Relaxed structures: Cmcm KCuO2(010) on Fm-3m SrS(100)

4 cells of KCuO2(010) on 5 of SrS(100), with [100] along [011]; the film is strained by −0.9% and −1.5% in the plane and +0.9% along its normal. The learned potential PET-MAD placed the film on the substrate, for up to three pairs of terminations. DFT then relaxed up to 6 Å on each side of the interface, with the rest of the substrate held and the rest of the film rigid, and the same atoms of each slab alone.

The interface (32 Cu, 32 K, 64 O, 30 S and 30 Sr atoms), relaxed in r2SCAN+rVV10:
188
Lattice="4.2603 0 0 0 21.3013 0 0 0 53.76" pbc="T T F"
S 0.004 0.003 7.271
Sr 2.134 2.133 7.317
S 0.004 4.264 7.271
Sr 2.134 6.393 7.317
S 0.004 8.524 7.271
Sr 2.134 10.653 7.317
S 0.004 12.784 7.271
Sr 2.134 14.913 7.317
S 0.004 17.044 7.271
Sr 2.134 19.174 7.317
Sr 0.005 0.004 10.259
S 2.133 2.134 10.274
Sr 0.005 4.264 10.259
S 2.133 6.395 10.274
Sr 0.005 8.524 10.259
S 2.133 10.655 10.274
Sr 0.005 12.785 10.259
S 2.133 14.915 10.274
Sr 0.005 17.045 10.259
S 2.133 19.175 10.274
S 0 0 13.281
Sr 2.13 2.13 13.281
S 0 4.26 13.281
Sr 2.13 6.39 13.281
S 0 8.521 13.281
Sr 2.13 10.651 13.281
S 0 12.781 13.281
Sr 2.13 14.911 13.281
S 0 17.041 13.281
Sr 2.13 19.171 13.281
Sr 0 0 16.294
S 2.13 2.13 16.294
Sr 0 4.26 16.294
S 2.13 6.39 16.294
Sr 0 8.521 16.294
S 2.13 10.651 16.294
Sr 0 12.781 16.294
S 2.13 14.911 16.294
Sr 0 17.041 16.294
S 2.13 19.171 16.294
S 0.001 0.017 19.294
Sr 2.131 2.121 19.264
S 0.001 4.259 19.255
Sr 2.131 6.398 19.265
S 0.001 8.502 19.295
Sr 2.131 10.657 19.278
S 0.001 12.771 19.315
Sr 2.131 14.91 19.279
S 0.001 17.05 19.315
Sr 2.131 19.163 19.278
Sr 0.002 4.259 22.136
Sr 0.001 0.088 22.245
Sr 0.002 8.43 22.247
S 2.132 10.606 22.21
S 2.131 14.91 22.189
S 2.131 19.214 22.211
S 2.131 2.174 22.263
S 2.132 6.344 22.262
Sr 0.001 12.736 22.336
Sr 0.001 17.085 22.335
K 2.134 4.264 24.913
K 2.134 9.634 25.029
K 2.131 20.197 25.028
K 2.134 14.915 25.091
O 0.001 0.238 25.784
O 0.003 2.967 25.799
O 0.004 5.561 25.799
O 0.004 8.29 25.783
O 0.004 10.911 25.818
O 0.004 13.591 25.8
O 0.003 16.239 25.8
O 0.001 18.92 25.819
Cu 0.005 1.604 26.975
Cu 0.006 6.925 26.975
Cu 0.006 12.252 27.007
Cu 0.004 17.578 27.007
Cu 0.005 4.264 27.062
Cu 0.005 9.589 27.063
Cu 0.005 14.915 27.06
Cu 0.003 20.241 27.064
O 0.006 0.302 28.242
O 0.007 2.898 28.247
O 0.008 5.631 28.247
O 0.008 8.228 28.242
O 0.008 10.944 28.263
O 0.008 13.566 28.257
O 0.006 16.264 28.257
O 0.004 18.886 28.264
K 2.137 1.605 29.345
K 2.138 6.925 29.345
K 2.138 12.251 29.361
K 2.135 17.579 29.361
K 0.01 4.264 30.526
K 0.01 9.59 30.526
K 0.01 14.915 30.526
K 0.01 20.24 30.526
O 2.14 0.251 31.624
O 2.14 2.953 31.625
O 2.14 5.576 31.624
O 2.14 8.278 31.625
O 2.14 10.902 31.624
O 2.14 13.603 31.625
O 2.14 16.227 31.624
O 2.14 18.928 31.625
Cu 2.14 1.602 32.834
Cu 2.14 6.927 32.834
Cu 2.14 12.252 32.834
Cu 2.14 17.578 32.834
Cu 2.14 4.264 32.885
Cu 2.14 9.59 32.885
Cu 2.14 14.915 32.885
Cu 2.14 20.241 32.885
O 2.14 0.29 34.095
O 2.14 2.914 34.094
O 2.14 5.615 34.095
O 2.14 8.239 34.094
O 2.14 10.94 34.095
O 2.14 13.564 34.094
O 2.14 16.266 34.095
O 2.14 18.89 34.094
K 0.01 1.602 35.193
K 0.01 6.927 35.193
K 0.01 12.252 35.193
K 0.01 17.578 35.193
K 2.14 4.264 36.37
K 2.14 9.59 36.37
K 2.14 14.915 36.37
K 2.14 20.24 36.37
O 0.01 0.251 37.468
O 0.01 2.953 37.469
O 0.01 5.576 37.468
O 0.01 8.278 37.469
O 0.01 10.902 37.468
O 0.01 13.603 37.469
O 0.01 16.227 37.468
O 0.01 18.928 37.469
Cu 0.01 1.602 38.678
Cu 0.01 4.264 38.73
Cu 0.01 6.927 38.678
Cu 0.01 9.59 38.73
Cu 0.01 12.252 38.678
Cu 0.01 14.915 38.73
Cu 0.01 17.578 38.678
Cu 0.01 20.241 38.73
O 0.01 0.29 39.939
O 0.01 2.914 39.939
O 0.01 5.615 39.939
O 0.01 8.239 39.939
O 0.01 10.94 39.939
O 0.01 13.564 39.939
O 0.01 16.266 39.939
O 0.01 18.89 39.939
K 2.14 1.602 41.037
K 2.14 6.927 41.037
K 2.14 12.252 41.037
K 2.14 17.578 41.037
K 0.016 4.262 42.209
K 0.016 9.587 42.209
K 0.016 14.913 42.209
K 0.016 20.238 42.209
O 2.138 0.244 43.302
O 2.142 2.959 43.303
O 2.138 5.569 43.302
O 2.142 8.284 43.303
O 2.138 10.894 43.302
O 2.142 13.609 43.303
O 2.138 16.22 43.302
O 2.142 18.935 43.303
Cu 2.143 1.601 44.497
Cu 2.143 6.927 44.497
Cu 2.143 12.252 44.497
Cu 2.143 17.577 44.497
Cu 2.143 4.264 44.564
Cu 2.143 9.59 44.564
Cu 2.143 14.915 44.564
Cu 2.143 20.241 44.564
O 2.144 0.295 45.758
O 2.148 2.909 45.758
O 2.144 5.62 45.758
O 2.148 8.234 45.758
O 2.144 10.946 45.758
O 2.148 13.56 45.758
O 2.144 16.271 45.758
O 2.148 18.885 45.758
K 0.016 1.603 46.696
K 0.016 6.928 46.696
K 0.016 12.253 46.696
K 0.016 17.578 46.696

The strained slab of Cmcm KCuO2(010) alone (32 Cu, 32 K and 64 O atoms), relaxed in r2SCAN+rVV10:
128
Lattice="4.2603 0 0 0 21.3013 0 0 0 35.84" pbc="T T F"
K 2.143 4.266 7.005
K 2.138 9.597 7.005
K 2.138 14.917 7.01
K 2.133 20.238 7.006
O 0 0.246 7.946
O 0.008 2.958 7.945
O 0.01 5.571 7.946
O 0.005 8.283 7.945
O 0.003 10.897 7.946
O 0.005 13.608 7.946
O 0.004 16.222 7.946
O 4.258 18.934 7.946
Cu 0.012 1.602 9.139
Cu 0.015 6.927 9.139
Cu 0.011 12.252 9.139
Cu 0.009 17.578 9.139
Cu 0.015 4.264 9.207
Cu 0.01 9.589 9.207
Cu 0.009 14.915 9.206
Cu 0.006 20.24 9.207
O 0.018 0.296 10.401
O 0.021 2.906 10.401
O 0.023 5.622 10.4
O 0.02 8.231 10.401
O 0.015 10.947 10.4
O 0.016 13.557 10.401
O 0.015 16.272 10.4
O 0.014 18.882 10.401
K 2.15 1.602 11.496
K 2.152 6.927 11.496
K 2.146 12.251 11.496
K 2.145 17.578 11.496
K 0.025 4.264 12.665
K 0.025 9.589 12.665
K 0.025 14.915 12.665
K 0.025 20.24 12.665
O 2.155 0.251 13.764
O 2.155 2.952 13.764
O 2.155 5.576 13.764
O 2.155 8.277 13.764
O 2.155 10.901 13.764
O 2.155 13.603 13.764
O 2.155 16.227 13.764
O 2.155 18.928 13.764
Cu 2.155 1.601 14.973
Cu 2.155 4.264 15.025
Cu 2.155 6.926 14.973
Cu 2.155 9.589 15.025
Cu 2.155 12.252 14.973
Cu 2.155 14.915 15.025
Cu 2.155 17.577 14.973
Cu 2.155 20.24 15.025
O 2.155 0.289 16.234
O 2.155 2.913 16.234
O 2.155 5.615 16.234
O 2.155 8.239 16.234
O 2.155 10.94 16.234
O 2.155 13.564 16.234
O 2.155 16.265 16.234
O 2.155 18.889 16.234
K 0.025 1.601 17.332
K 0.025 6.927 17.332
K 0.025 12.252 17.332
K 0.025 17.578 17.332
K 2.155 4.264 18.51
K 2.155 9.589 18.51
K 2.155 14.915 18.51
K 2.155 20.24 18.51
O 0.025 0.251 19.608
O 0.025 2.952 19.609
O 0.025 5.576 19.608
O 0.025 8.277 19.609
O 0.025 10.901 19.608
O 0.025 13.603 19.609
O 0.025 16.227 19.608
O 0.025 18.928 19.609
Cu 0.025 1.601 20.817
Cu 0.025 6.926 20.817
Cu 0.025 12.252 20.817
Cu 0.025 17.577 20.817
Cu 0.025 4.264 20.869
Cu 0.025 9.589 20.869
Cu 0.025 14.915 20.869
Cu 0.025 20.24 20.869
O 0.025 0.289 22.079
O 0.025 2.913 22.078
O 0.025 5.615 22.079
O 0.025 8.239 22.078
O 0.025 10.94 22.079
O 0.025 13.564 22.078
O 0.025 16.265 22.079
O 0.025 18.889 22.078
K 2.155 1.601 23.177
K 2.155 6.927 23.177
K 2.155 12.252 23.177
K 2.155 17.578 23.177
K 0.031 4.262 24.348
K 0.031 9.587 24.348
K 0.031 14.912 24.348
K 0.031 20.238 24.348
O 2.153 0.243 25.442
O 2.157 2.958 25.443
O 2.153 5.569 25.442
O 2.157 8.284 25.443
O 2.153 10.894 25.442
O 2.157 13.609 25.443
O 2.153 16.219 25.442
O 2.157 18.934 25.443
Cu 2.158 1.601 26.636
Cu 2.158 6.926 26.636
Cu 2.158 12.252 26.636
Cu 2.158 17.577 26.636
Cu 2.158 4.264 26.703
Cu 2.158 9.589 26.703
Cu 2.158 14.915 26.703
Cu 2.158 20.24 26.703
O 2.159 0.295 27.898
O 2.163 2.908 27.898
O 2.159 5.62 27.898
O 2.163 8.234 27.898
O 2.159 10.945 27.898
O 2.163 13.559 27.898
O 2.159 16.271 27.898
O 2.163 18.884 27.898
K 0.031 1.602 28.835
K 0.031 6.927 28.835
K 0.031 12.253 28.835
K 0.031 17.578 28.835
